Relaxed point defects in ZnHfN2 (P3m1)

Each is one defect in a periodic cell, named by the atoms that it adds and removes. Nearby atoms may have rearranged, and its site needn't be the most stable one. Unless it was free, the lattice is the bulk crystal's, which may come from another functional.

One interstitial N atom (Hf18N37Zn18, charge +2, atomic moments summing to 0.8 μB), loosely relaxed in r2SCAN:
73
Lattice="9.7379 0 0 4.869 8.4333 0 0 0 10.5616" pbc="T T T"
N 4.31 1.281 0.357
N 5.168 0.734 1
N 6.464 3.736 1.036
N 9.712 3.773 1.037
N 8.113 6.604 1.045
N 8.118 0.948 1.058
N 1.56 0.956 1.059
N 3.207 3.784 1.056
N 4.863 6.567 1.067
N 11.359 6.572 1.062
Hf 9.704 1.854 2.346
Hf 8.082 4.687 2.336
Hf 3.1 1.922 2.446
Hf 4.836 4.669 2.42
Hf 11.322 4.691 2.352
Hf 6.45 7.487 2.42
Hf 12.967 7.481 2.443
Hf 6.561 1.908 2.479
Hf 9.716 7.406 2.497
N 3.248 0.029 3.322
N 4.838 2.762 3.306
N 6.478 5.617 3.346
N 6.47 0.009 3.361
N 9.721 0.016 3.367
N 8.118 2.835 3.369
N 11.319 2.829 3.366
N 9.702 5.582 3.375
N 12.953 5.612 3.356
Zn 3.239 0.018 5.281
Zn 6.469 0.018 5.301
Zn 9.715 0.033 5.296
Zn 4.855 2.803 5.27
Zn 8.117 2.835 5.312
Zn 11.329 2.832 5.306
Zn 6.503 5.619 5.279
Zn 9.723 5.618 5.319
Zn 12.948 5.628 5.286
N 1.613 0.961 6.302
N 4.857 0.955 6.314
N 8.106 0.96 6.316
N 3.231 3.767 6.291
N 6.484 3.769 6.293
N 9.729 3.766 6.326
N 4.855 6.579 6.293
N 8.102 6.579 6.304
N 11.352 6.576 6.312
Hf 3.215 1.886 7.628
Hf 6.462 1.881 7.639
Hf 4.836 4.702 7.596
Hf 6.443 7.493 7.603
Hf 9.713 7.5 7.647
Hf 12.962 7.492 7.624
Hf 9.71 1.872 7.669
Hf 8.081 4.69 7.666
Hf 11.338 4.69 7.669
N 3.211 0.002 8.582
N 6.481 0.011 8.625
N 9.718 0.005 8.63
N 8.089 2.819 8.626
N 11.353 2.818 8.629
N 4.856 2.85 8.566
N 6.465 5.639 8.622
N 9.72 5.64 8.628
N 12.973 5.638 8.628
Zn 4.832 3.27 10.416
Zn 7.676 8.26 10.429
Zn 8.085 2.819 10.548
Zn 11.309 2.841 10.548
Zn 11.712 8.248 10.471
Zn 6.459 5.643 10.553
Zn 9.71 5.658 10.551
Zn 12.981 5.652 10.556
Zn 14.573 8.417 10.557

One interstitial N atom (Hf18N37Zn18, charge -2, atomic moments summing to 0.8 μB), loosely relaxed in r2SCAN:
73
Lattice="9.7379 0 0 4.869 8.4333 0 0 0 10.5616" pbc="T T T"
Zn 6.529 0.017 0.009
Zn 9.703 0.001 0.002
Zn 4.989 2.84 0.001
Zn 8.113 2.771 0.007
Zn 6.446 5.636 0.005
Zn 9.788 5.645 0
Zn 12.999 5.657 0.011
N 6.512 3.774 1.037
N 9.745 3.772 1.031
N 8.129 6.576 1.023
N 8.128 0.95 1.059
N 4.874 6.588 1.054
N 11.376 6.587 1.052
N 1.41 0.87 1.155
N 5.11 0.904 1.176
N 3.272 3.98 1.181
Hf 3.242 1.872 1.997
Hf 8.116 4.704 2.347
Hf 9.762 1.877 2.438
Hf 4.837 4.682 2.437
Hf 11.401 4.689 2.426
Hf 6.477 7.538 2.416
Hf 9.76 7.545 2.407
Hf 12.983 7.52 2.366
Hf 6.468 1.878 2.465
N 3.253 0.058 3.295
N 1.666 2.812 3.323
N 4.838 2.813 3.341
N 6.523 5.643 3.349
N 9.729 5.645 3.339
N 6.527 0.002 3.416
N 9.72 0.003 3.409
N 8.132 2.866 3.36
N 12.993 5.678 3.409
Zn 3.239 0.12 5.253
Zn 1.729 2.741 5.273
Zn 4.75 2.74 5.282
Zn 8.109 2.85 5.279
Zn 6.529 5.579 5.267
Zn 9.69 5.583 5.255
Zn 12.979 5.643 5.316
Zn 11.381 8.408 5.32
Zn 14.572 8.408 5.314
N 1.618 0.933 6.345
N 4.865 0.934 6.348
N 8.106 0.936 6.316
N 6.495 3.746 6.304
N 9.725 3.752 6.291
N 4.858 6.544 6.312
N 8.113 6.537 6.268
N 11.37 6.554 6.311
N 3.245 3.738 6.359
Hf 6.47 1.849 7.603
Hf 9.715 1.847 7.591
Hf 4.848 4.662 7.605
Hf 11.334 4.662 7.592
Hf 6.467 7.464 7.57
Hf 9.714 7.464 7.571
Hf 8.091 4.663 7.695
Hf 12.959 7.475 7.707
Hf 3.218 1.844 8.117
N 8.098 8.241 8.538
N 8.103 2.793 8.617
N 4.978 2.865 8.624
N 11.208 2.872 8.59
N 6.474 5.613 8.617
N 9.736 5.615 8.612
N 12.973 5.605 8.627
N 4.866 8.424 8.617
N 11.341 8.425 8.625
N 3.204 1.773 10.343
Zn 11.235 2.876 10.528
Zn 8.088 8.235 10.477

One interstitial Zn atom (Hf18N36Zn19, charge +2), loosely relaxed in r2SCAN:
73
Lattice="9.7379 0 0 4.869 8.4333 0 0 0 10.5616" pbc="T T T"
Zn 6.497 0.013 0.026
Zn 3.261 5.615 0.027
Zn 9.735 5.616 0.026
N 1.63 0.942 1.011
N 4.87 0.944 1.038
N 8.125 0.941 1.034
N 3.251 3.748 1.041
N 9.747 3.75 1.043
N 6.499 3.753 1.033
N 4.875 6.569 1.035
N 8.12 6.569 1.036
N 11.366 6.564 1.085
Hf 3.288 1.896 2.237
Hf 9.681 1.893 2.237
Hf 6.485 7.432 2.233
Hf 6.485 1.87 2.386
Hf 4.865 4.676 2.387
Hf 8.104 4.68 2.389
Hf 11.358 4.678 2.382
Hf 9.734 7.49 2.375
Hf 12.967 7.486 2.372
N 4.861 2.805 3.333
N 8.126 2.806 3.331
N 6.491 5.636 3.332
N 0.045 0.024 3.372
N 3.202 0.025 3.374
N 1.622 2.76 3.38
N 9.743 5.626 3.352
N 12.983 5.626 3.352
N 11.361 8.43 3.352
Zn 1.618 0.928 4.371
Zn 4.886 2.819 5.275
Zn 8.108 2.815 5.272
Zn 11.37 3.231 5.289
Zn 6.494 5.615 5.272
Zn 9.761 5.632 5.297
Zn 12.973 5.627 5.297
Zn 8.502 8.225 5.274
Zn 14.211 8.207 5.263
Zn 11.362 8.418 5.298
N 4.908 0.944 6.319
N 8.093 0.942 6.317
N 1.64 0.956 6.322
N 3.269 3.786 6.321
N 6.502 3.757 6.306
N 9.735 3.784 6.326
N 4.859 6.542 6.316
N 8.142 6.547 6.322
N 11.37 6.567 6.357
Hf 3.229 1.867 7.617
Hf 6.482 1.873 7.649
Hf 9.736 1.862 7.616
Hf 4.864 4.676 7.648
Hf 8.097 4.676 7.644
Hf 6.479 7.495 7.612
Hf 11.354 4.693 7.732
Hf 9.742 7.482 7.731
Hf 12.96 7.481 7.73
N 0.011 0.007 8.602
N 3.234 0.01 8.604
N 1.623 2.799 8.61
N 4.866 2.811 8.603
N 8.123 2.808 8.6
N 6.491 5.635 8.601
N 6.492 0.011 8.663
N 3.256 5.618 8.665
N 9.73 5.618 8.663
Zn 1.625 2.816 10.528
Zn 4.913 2.833 10.522
Zn 8.078 2.835 10.52
Zn 6.497 5.573 10.52
Zn 4.868 8.429 10.521
Zn 8.123 8.428 10.522

One interstitial Hf atom (Hf19N36Zn18, charge +4), loosely relaxed in r2SCAN:
73
Lattice="9.7379 0 0 4.869 8.4333 0 0 0 10.5616" pbc="T T T"
Zn 6.585 0.024 0.016
Zn 9.638 0.018 0.012
Zn 8.107 2.87 0.004
Hf 3.251 0.36 0.057
Zn 4.859 2.935 0.059
Zn 11.37 2.938 0.061
Zn 12.977 5.66 0.067
N 8.113 6.934 0.96
N 8.12 1.011 1.063
N 1.637 1.059 1.095
N 4.87 1.062 1.084
N 3.25 3.812 1.147
N 6.491 3.826 1.064
N 9.748 3.826 1.072
N 4.845 6.639 1.094
N 11.391 6.639 1.096
Hf 6.491 1.933 2.4
Hf 9.717 1.933 2.395
Hf 8.103 4.698 2.374
Hf 12.972 7.549 2.428
Hf 4.843 4.748 2.492
Hf 11.362 4.744 2.493
Hf 9.752 7.55 2.472
Hf 6.456 7.552 2.465
Hf 3.235 2.001 2.633
N 6.522 5.691 3.348
N 9.701 5.692 3.35
N 3.244 0.059 3.391
N 6.491 0.084 3.373
N 9.729 0.084 3.372
N 4.907 2.886 3.436
N 8.108 2.906 3.358
N 11.316 2.887 3.438
N 12.98 5.697 3.43
Zn 6.535 0.031 5.296
Zn 9.693 0.033 5.296
Zn 8.113 2.735 5.281
Zn 6.486 5.613 5.272
Zn 9.74 5.607 5.274
Zn 8.111 8.418 5.3
Zn 4.918 2.81 5.354
Zn 11.311 2.811 5.356
Zn 12.983 5.631 5.353
N 6.491 3.749 6.344
N 9.739 3.749 6.349
N 8.117 6.548 6.308
N 1.618 0.935 6.35
N 4.875 0.935 6.351
N 8.115 0.936 6.356
N 3.246 3.742 6.4
N 4.869 6.549 6.353
N 11.361 6.55 6.356
Hf 8.103 4.59 7.496
Hf 6.428 7.499 7.524
Hf 9.785 7.5 7.523
Hf 3.237 1.89 7.61
Hf 6.484 1.853 7.728
Hf 9.725 1.853 7.73
Hf 4.844 4.659 7.697
Hf 11.359 4.664 7.703
Hf 12.97 7.486 7.704
N 8.111 2.823 8.639
N 8.112 8.342 8.635
N 1.645 2.789 8.685
N 4.841 2.787 8.683
N 3.243 5.611 8.685
N 6.518 5.621 8.673
N 9.701 5.623 8.679
N 4.886 8.412 8.651
N 11.335 8.414 8.654
Zn 8.105 6.352 9.626
Zn 5.982 5.452 10.535
Zn 10.226 5.465 10.548

One interstitial Hf atom (Hf19N36Zn18, charge +3, atomic moments summing to 0.7 μB), loosely relaxed in r2SCAN:
73
Lattice="9.7379 0 0 4.869 8.4333 0 0 0 10.5616" pbc="T T T"
Zn 6.58 0.033 0.015
Zn 9.644 0.023 0.016
Hf 3.237 0.339 0.062
Zn 4.851 2.921 0.056
Zn 11.387 2.924 0.062
Zn 12.989 5.659 0.072
N 8.118 6.919 0.981
N 8.115 1.012 1.064
N 1.619 1.057 1.094
N 4.864 1.06 1.085
N 6.49 3.818 1.061
N 9.748 3.824 1.069
N 4.85 6.642 1.096
N 11.389 6.64 1.093
N 3.248 3.816 1.16
Hf 6.477 1.931 2.389
Hf 9.723 1.927 2.392
Hf 8.1 4.706 2.366
Hf 12.964 7.556 2.423
Hf 4.843 4.745 2.494
Hf 11.353 4.745 2.496
Hf 6.459 7.554 2.46
Hf 9.736 7.559 2.458
Hf 3.23 1.991 2.626
N 3.239 0.06 3.405
N 6.49 0.08 3.373
N 9.727 0.078 3.374
N 4.899 2.889 3.436
N 8.106 2.905 3.352
N 11.316 2.89 3.438
N 6.519 5.693 3.352
N 9.7 5.695 3.353
N 12.979 5.699 3.426
Zn 3.245 0.002 5.317
Zn 6.537 0.033 5.297
Zn 9.699 0.031 5.298
Zn 8.114 2.738 5.274
Zn 6.478 5.615 5.276
Zn 9.748 5.613 5.276
Zn 4.907 2.81 5.358
Zn 11.328 2.81 5.359
Zn 12.987 5.63 5.352
N 1.616 0.939 6.349
N 8.12 0.94 6.349
N 6.49 3.752 6.338
N 9.744 3.752 6.345
N 4.864 6.557 6.345
N 8.116 6.552 6.318
N 11.361 6.557 6.346
N 4.879 0.938 6.355
N 3.247 3.747 6.382
Hf 8.101 4.593 7.486
Hf 6.425 7.506 7.53
Hf 9.788 7.51 7.529
Hf 3.234 1.893 7.648
Hf 6.482 1.855 7.726
Hf 9.731 1.856 7.719
Hf 4.833 4.662 7.695
Hf 11.371 4.663 7.693
Hf 12.976 7.486 7.698
N 8.117 2.826 8.632
N 8.111 8.331 8.65
N 1.638 2.796 8.688
N 4.866 2.797 8.683
N 3.245 5.621 8.693
N 6.526 5.622 8.673
N 9.706 5.623 8.675
N 4.889 8.415 8.656
N 11.342 8.412 8.655
Zn 8.106 6.324 9.645
Zn 5.963 5.429 10.523
Zn 10.25 5.451 10.533
Zn 8.108 2.865 10.558

N in place of one Zn atom (Hf18N37Zn17, charge +1), loosely relaxed in r2SCAN:
72
Lattice="9.7379 0 0 4.869 8.4333 0 0 0 10.5616" pbc="T T T"
Zn 3.237 0.027 0.024
Zn 6.512 0.024 0.025
Zn 1.645 2.786 0.028
Zn 8.113 2.785 0.025
Zn 3.277 5.624 0.022
Zn 6.471 5.629 0.022
Zn 9.744 5.622 0.04
Zn 4.87 2.809 0.059
N 4.876 0.94 1.046
N 3.253 3.755 1.047
N 6.503 3.757 1.049
N 9.748 3.75 1.024
N 8.121 6.569 1.021
N 11.373 6.568 1.016
N 1.711 0.989 1.097
N 8.038 0.989 1.098
N 4.875 6.473 1.093
Hf 9.732 1.833 2.285
Hf 6.458 7.507 2.287
Hf 13.001 7.505 2.289
Hf 3.234 1.863 2.418
Hf 6.492 1.87 2.404
Hf 4.869 4.686 2.402
Hf 8.106 4.676 2.375
Hf 11.364 4.679 2.376
Hf 9.736 7.499 2.372
N 0.003 0.002 3.309
N 8.135 2.818 3.349
N 11.344 2.822 3.35
N 6.51 5.636 3.348
N 12.976 5.637 3.347
N 4.869 2.812 3.399
N 9.741 5.625 3.354
N 8.117 8.411 3.352
N 11.367 8.419 3.351
Zn 3.317 0.043 5.244
Zn 6.437 0.051 5.244
Zn 1.704 2.833 5.243
Zn 8.039 2.828 5.243
Zn 3.27 5.538 5.239
Zn 6.478 5.537 5.241
Zn 4.873 8.429 5.214
Zn 4.875 2.809 5.311
Zn 9.743 5.616 5.265
N 1.612 0.928 6.35
N 8.151 0.924 6.349
N 9.751 3.751 6.339
N 4.876 6.595 6.345
N 8.132 6.559 6.345
N 11.359 6.553 6.331
N 4.878 0.93 6.36
N 3.247 3.757 6.356
N 6.509 3.756 6.357
Hf 9.736 2.02 7.459
Hf 6.617 7.415 7.454
Hf 12.847 7.413 7.459
Hf 3.239 1.867 7.696
Hf 6.483 1.863 7.7
Hf 4.86 4.673 7.697
Hf 11.367 4.666 7.746
Hf 9.738 7.503 7.745
Hf 8.1 4.662 7.75
N 8.155 2.779 8.633
N 11.329 2.779 8.634
N 9.742 5.621 8.65
N 6.492 5.664 8.628
N 12.99 5.664 8.629
N 8.077 8.416 8.629
N 11.407 8.416 8.633
N 4.872 2.809 8.659
N 4.873 8.406 8.923
N 0.002 0.002 10.065

N in place of one Zn atom (Hf18N37Zn17, charge +3), loosely relaxed in r2SCAN:
72
Lattice="9.7379 0 0 4.869 8.4333 0 0 0 10.5616" pbc="T T T"
Zn 4.871 2.765 0.001
Zn 3.3 5.603 0.014
Zn 6.444 5.614 0.014
N 1.162 0.771 0.601
N 8.584 0.766 0.603
N 8.102 6.551 1.046
N 11.392 6.551 1.041
N 4.879 0.933 1.075
N 3.221 3.651 1.064
N 6.531 3.655 1.07
N 9.746 3.747 1.057
N 4.874 6.37 1.161
Hf 9.735 1.828 2.427
Hf 3.326 1.899 2.444
Hf 6.405 1.897 2.438
Hf 8.132 4.642 2.376
Hf 11.335 4.636 2.379
Hf 4.871 4.669 2.394
Hf 6.455 7.371 2.363
Hf 13.009 7.368 2.365
Hf 9.733 7.482 2.376
N 1.618 2.744 3.331
N 8.122 2.746 3.332
N 4.871 8.398 3.319
N 8.064 8.422 3.288
N 11.419 8.422 3.291
N 4.868 2.74 3.426
N 3.245 5.576 3.373
N 6.498 5.578 3.379
N 9.742 5.606 3.361
Zn 0.006 0.006 5.274
Zn 3.239 0.044 5.25
Zn 6.512 0.05 5.251
Zn 1.658 2.828 5.284
Zn 8.083 2.826 5.285
Zn 3.252 5.634 5.309
Zn 6.495 5.639 5.315
Zn 9.745 5.647 5.296
Zn 4.875 2.842 5.364
N 4.881 0.955 6.312
N 3.249 3.786 6.327
N 6.504 3.784 6.327
N 9.747 3.757 6.339
N 1.599 0.949 6.376
N 8.161 0.946 6.376
N 8.09 6.612 6.352
N 11.397 6.607 6.351
N 4.874 6.65 6.41
Hf 9.729 1.994 7.569
Hf 6.558 7.503 7.644
Hf 12.896 7.491 7.632
Hf 3.24 1.905 7.674
Hf 6.483 1.901 7.677
Hf 4.861 4.72 7.69
Hf 8.091 4.715 7.694
Hf 11.363 4.712 7.694
Hf 9.728 7.53 7.657
N 3.262 0.037 8.624
N 6.479 0.032 8.623
N 4.872 2.844 8.635
N 8.129 2.842 8.62
N 11.352 2.841 8.62
N 9.738 5.654 8.63
N 6.492 5.668 8.654
N 12.984 5.663 8.652
N 9.748 0.132 9.162
N 9.745 0.508 10.423
Zn 8.139 2.931 10.53
Zn 11.35 2.926 10.53
Zn 8.072 8.341 10.528
Zn 11.454 8.341 10.526
Zn 9.75 5.653 10.56

N in place of one Zn atom (Hf18N37Zn17, charge -1), loosely relaxed in r2SCAN:
72
Lattice="9.7379 0 0 4.869 8.4333 0 0 0 10.5616" pbc="T T T"
Zn 3.22 0.027 0.024
Zn 6.525 0.026 0.019
Zn 1.664 2.761 0.034
Zn 8.099 2.762 0.028
Zn 3.3 5.647 0.008
Zn 6.456 5.649 0.008
Zn 9.746 5.607 0.019
Zn 4.876 2.801 0.058
N 9.75 3.739 1.017
N 8.126 6.557 1.025
N 11.37 6.558 1.019
N 4.879 0.932 1.054
N 1.742 0.986 1.145
N 8.013 0.985 1.144
N 3.259 3.759 1.061
N 6.502 3.757 1.061
N 4.88 6.476 1.115
Hf 9.735 1.833 2.269
Hf 6.457 7.503 2.276
Hf 13.006 7.501 2.272
Hf 3.233 1.859 2.446
Hf 6.497 1.862 2.438
Hf 4.864 4.686 2.403
Hf 8.099 4.666 2.382
Hf 11.366 4.669 2.379
Hf 9.733 7.493 2.377
N 0.003 0 3.312
N 4.873 2.814 3.404
N 8.14 2.817 3.363
N 11.345 2.82 3.364
N 6.513 5.628 3.355
N 9.742 5.616 3.353
N 12.97 5.628 3.356
N 8.126 8.405 3.366
N 11.361 8.406 3.361
Zn 9.74 0.048 5.243
Zn 3.279 0.012 5.277
Zn 6.473 0.013 5.272
Zn 4.874 2.813 5.315
Zn 8.143 2.792 5.286
Zn 11.343 2.797 5.286
Zn 3.268 5.562 5.265
Zn 6.481 5.562 5.265
Zn 9.744 5.597 5.281
N 1.633 0.935 6.342
N 4.879 0.92 6.348
N 8.121 0.933 6.334
N 3.258 3.748 6.341
N 6.501 3.747 6.34
N 4.874 6.579 6.338
N 8.113 6.568 6.348
N 11.373 6.566 6.343
N 9.75 3.745 6.356
Hf 6.544 7.414 7.538
Hf 12.918 7.416 7.542
Hf 3.237 1.846 7.661
Hf 6.486 1.848 7.657
Hf 9.729 1.841 7.74
Hf 8.11 4.631 7.685
Hf 11.345 4.633 7.68
Hf 4.861 4.65 7.704
Hf 9.729 7.484 7.721
N 1.679 2.81 8.644
N 8.07 2.804 8.64
N 3.239 5.604 8.621
N 6.505 5.609 8.621
N 9.738 5.611 8.636
N 8.077 8.408 8.634
N 11.398 8.409 8.63
N 4.873 2.79 8.653
N 4.864 8.297 8.744
N 9.752 0.759 9.619

N in place of one Zn atom (Hf18N37Zn17, charge -3), loosely relaxed in r2SCAN:
72
Lattice="9.7379 0 0 4.869 8.4333 0 0 0 10.5616" pbc="T T T"
Zn 8.085 2.706 0.007
Zn 6.391 5.633 0.005
Zn 9.724 5.61 0
Zn 4.892 2.821 0.06
N 0.711 0.422 0.674
N 4.895 0.939 1.047
N 9.75 3.728 0.969
N 3.259 3.771 1.047
N 6.504 3.755 1.046
N 11.34 6.547 0.998
N 8.102 6.578 0.97
N 7.892 0.969 1.112
N 1.901 1.099 1.078
N 4.792 6.349 1.113
Hf 6.431 7.568 2.149
Hf 9.773 1.794 2.16
Hf 13.038 7.527 2.2
Hf 8.076 4.662 2.345
Hf 3.24 1.869 2.432
Hf 11.362 4.674 2.398
Hf 9.732 7.502 2.399
Hf 6.513 1.858 2.453
Hf 4.86 4.714 2.455
N 0.003 0.004 3.327
N 8.14 2.824 3.328
N 6.517 5.635 3.327
N 9.724 5.615 3.322
N 4.856 2.802 3.407
N 11.35 2.838 3.361
N 12.947 5.643 3.361
N 8.132 8.41 3.358
N 11.363 8.392 3.36
Zn 6.493 5.638 5.249
Zn 9.712 5.599 5.247
Zn 4.864 8.423 5.239
Zn 4.864 2.797 5.308
Zn 8.135 2.794 5.251
Zn 11.331 2.794 5.268
Zn 12.966 5.624 5.272
Zn 8.088 8.401 5.265
Zn 11.361 8.404 5.271
N 1.63 0.938 6.312
N 4.863 0.93 6.33
N 8.087 0.944 6.303
N 3.24 3.74 6.33
N 6.492 3.745 6.327
N 9.727 3.751 6.312
N 4.863 6.529 6.301
N 8.113 6.543 6.31
N 11.336 6.542 6.305
Hf 8.077 4.657 7.649
Hf 11.325 4.662 7.627
Hf 9.708 7.465 7.624
Hf 3.217 1.846 7.65
Hf 6.462 1.846 7.653
Hf 9.703 1.809 7.677
Hf 4.838 4.659 7.65
Hf 6.428 7.486 7.677
Hf 12.98 7.484 7.659
N 14.572 8.405 8.491
N 4.85 2.795 8.644
N 8.089 2.796 8.626
N 11.35 2.801 8.612
N 6.47 5.599 8.623
N 9.719 5.606 8.61
N 12.961 5.596 8.611
N 8.106 8.419 8.613
N 11.33 8.417 8.611
Zn 1.715 2.963 10.53
Zn 8.297 8.43 10.53
Zn 6.504 0.003 10.558
Zn 3.263 5.629 10.558

N in place of one Zn atom (Hf18N37Zn17, charge +2, atomic moments summing to 0.7 μB), loosely relaxed in r2SCAN:
72
Lattice="9.7379 0 0 4.869 8.4333 0 0 0 10.5616" pbc="T T T"
Zn 4.87 2.765 -0.001
Zn 3.303 5.584 0.016
Zn 6.445 5.591 0.018
N 1.195 0.781 0.609
N 8.567 0.752 0.617
N 8.104 6.545 1.043
N 11.387 6.546 1.04
N 4.876 0.94 1.077
N 3.229 3.656 1.066
N 6.524 3.656 1.072
N 9.743 3.756 1.053
N 4.878 6.367 1.153
Hf 9.733 1.822 2.396
Hf 3.324 1.893 2.439
Hf 6.403 1.894 2.432
Hf 8.131 4.64 2.37
Hf 11.331 4.637 2.367
Hf 4.866 4.688 2.412
Hf 6.444 7.381 2.358
Hf 13.017 7.383 2.352
Hf 9.729 7.491 2.366
N 1.618 2.742 3.322
N 8.12 2.74 3.321
N 4.872 8.404 3.329
N 8.06 8.418 3.294
N 11.42 8.419 3.29
N 4.864 2.741 3.422
N 3.239 5.581 3.374
N 6.503 5.58 3.382
N 9.742 5.61 3.352
Zn 0.012 0.021 5.282
Zn 3.221 0.028 5.265
Zn 6.523 0.036 5.258
Zn 1.64 2.825 5.282
Zn 8.108 2.822 5.28
Zn 9.744 5.646 5.291
Zn 6.509 5.665 5.322
Zn 12.984 5.658 5.313
Zn 4.878 2.846 5.361
N 4.881 0.961 6.313
N 3.253 3.792 6.324
N 6.506 3.79 6.324
N 9.749 3.77 6.324
N 1.605 0.959 6.373
N 8.158 0.956 6.372
N 8.099 6.615 6.355
N 11.398 6.617 6.351
N 4.879 6.657 6.415
Hf 9.731 1.983 7.623
Hf 3.238 1.907 7.665
Hf 6.485 1.906 7.67
Hf 4.86 4.722 7.685
Hf 8.098 4.724 7.677
Hf 11.358 4.722 7.68
Hf 6.511 7.527 7.712
Hf 9.725 7.533 7.65
Hf 12.933 7.515 7.682
N 3.261 0.045 8.634
N 6.48 0.041 8.628
N 4.872 2.849 8.633
N 8.12 2.857 8.626
N 11.364 2.858 8.622
N 9.739 5.662 8.627
N 6.496 5.657 8.656
N 12.983 5.656 8.653
N 9.756 0.127 9.058
N 9.753 0.465 10.403
Zn 8.139 2.849 10.549
Zn 11.35 2.848 10.546
Zn 8.006 8.35 10.54
Zn 11.488 8.339 10.53
Zn 9.743 5.638 10.556

N in place of one Zn atom (Hf18N37Zn17, charge -2, atomic moments summing to 0.8 μB), loosely relaxed in r2SCAN:
72
Lattice="9.7379 0 0 4.869 8.4333 0 0 0 10.5616" pbc="T T T"
Zn 3.216 0.018 0.027
Zn 6.532 0.014 0.021
Zn 1.634 2.673 0.007
Zn 8.138 2.677 0.005
Zn 3.306 5.623 0.009
Zn 6.45 5.628 0.013
Zn 9.745 5.582 0.01
Zn 4.878 2.791 0.058
N 9.752 3.709 1.01
N 8.127 6.542 1.02
N 11.371 6.541 1.016
N 4.88 0.919 1.058
N 3.26 3.736 1.068
N 6.506 3.737 1.067
N 4.879 6.458 1.126
N 1.758 0.959 1.189
N 8.008 0.958 1.176
Hf 9.74 1.808 2.272
Hf 6.459 7.498 2.28
Hf 13.01 7.497 2.273
Hf 6.502 1.839 2.444
Hf 4.867 4.677 2.418
Hf 8.099 4.65 2.372
Hf 11.37 4.651 2.367
Hf 9.736 7.474 2.378
Hf 3.236 1.841 2.462
N 9.744 5.597 3.341
N 4.874 8.412 3.33
N 4.879 2.802 3.408
N 8.145 2.805 3.363
N 11.344 2.809 3.368
N 6.52 5.611 3.361
N 12.967 5.612 3.358
N 8.136 8.383 3.377
N 11.356 8.384 3.37
Zn 9.739 0.05 5.26
Zn 4.873 2.823 5.317
Zn 8.146 2.809 5.288
Zn 11.336 2.812 5.29
Zn 3.244 5.605 5.273
Zn 6.49 5.605 5.277
Zn 9.739 5.626 5.274
Zn 8.139 8.427 5.29
Zn 11.346 8.428 5.283
N 1.637 0.949 6.333
N 4.875 0.936 6.343
N 8.11 0.95 6.319
N 3.261 3.763 6.325
N 6.492 3.763 6.329
N 9.748 3.766 6.34
N 4.87 6.586 6.337
N 8.117 6.571 6.334
N 11.354 6.569 6.33
Hf 6.504 7.463 7.613
Hf 12.965 7.468 7.604
Hf 9.724 1.844 7.731
Hf 3.228 1.871 7.658
Hf 6.488 1.864 7.653
Hf 4.852 4.668 7.694
Hf 8.102 4.661 7.663
Hf 11.347 4.665 7.657
Hf 9.736 7.495 7.694
N 6.505 0 8.636
N 8.053 2.84 8.624
N 1.694 2.855 8.628
N 3.241 5.609 8.627
N 6.496 5.612 8.628
N 9.734 5.625 8.631
N 8.096 8.431 8.638
N 4.872 2.805 8.652
N 4.842 8.3 8.692
N 9.79 0.874 9.582

N in place of one Hf atom (Hf17N37Zn18, charge +1), loosely relaxed in r2SCAN:
72
Lattice="9.7379 0 0 4.869 8.4333 0 0 0 10.5616" pbc="T T T"
Zn 9.735 0.16 0.049
Zn 3.285 5.601 0
Zn 6.469 5.607 0.003
Zn 8.254 2.728 0.05
Zn 11.216 2.725 0.051
N 1.762 0.86 0.939
N 7.986 0.864 0.94
N 9.74 3.911 0.942
N 4.872 0.953 1.062
N 3.225 3.739 1.092
N 6.528 3.736 1.085
N 4.874 6.598 1.089
N 8.119 6.564 1.065
N 11.371 6.561 1.062
Hf 3.224 1.81 2.257
Hf 6.501 1.804 2.252
Hf 8.183 4.684 2.263
Hf 11.296 4.691 2.258
Hf 12.93 7.539 2.254
Hf 6.529 7.557 2.256
Hf 9.735 7.489 2.437
Hf 4.871 4.687 2.458
N 3.235 0.014 3.341
N 6.507 0.011 3.343
N 9.743 0.5 3.32
N 9.74 1.879 3.298
N 8.546 2.573 3.327
N 10.934 2.57 3.318
N 4.871 2.774 3.319
N 9.744 5.605 3.345
N 12.953 5.647 3.32
N 6.536 5.65 3.315
Zn 6.543 5.65 5.248
Zn 3.242 0.006 5.275
Zn 6.503 0.005 5.277
Zn 9.742 0.01 5.318
Zn 1.622 2.811 5.32
Zn 4.874 2.764 5.251
Zn 8.122 2.81 5.319
Zn 9.743 5.611 5.28
Zn 12.949 5.648 5.252
N 1.626 0.949 6.301
N 8.129 0.948 6.306
N 4.876 0.951 6.307
N 3.238 3.747 6.279
N 6.521 3.746 6.278
N 9.746 3.747 6.308
N 4.878 6.586 6.279
N 8.12 6.566 6.305
N 11.375 6.562 6.308
Hf 4.859 4.678 7.601
Hf 9.727 7.488 7.59
Hf 3.233 1.868 7.662
Hf 6.477 1.866 7.661
Hf 9.732 1.862 7.691
Hf 8.101 4.674 7.665
Hf 11.35 4.675 7.666
Hf 6.475 7.489 7.662
Hf 12.973 7.488 7.661
N 1.625 2.813 8.645
N 4.867 2.831 8.621
N 8.114 2.811 8.641
N 3.262 5.614 8.622
N 6.477 5.616 8.622
N 9.736 5.637 8.584
N 4.867 8.43 8.642
N 8.125 8.427 8.582
N 11.35 8.428 8.582
Zn 9.739 5.677 10.499
Zn 8.161 8.411 10.497
Zn 11.331 8.416 10.496
Zn 4.871 2.859 10.56
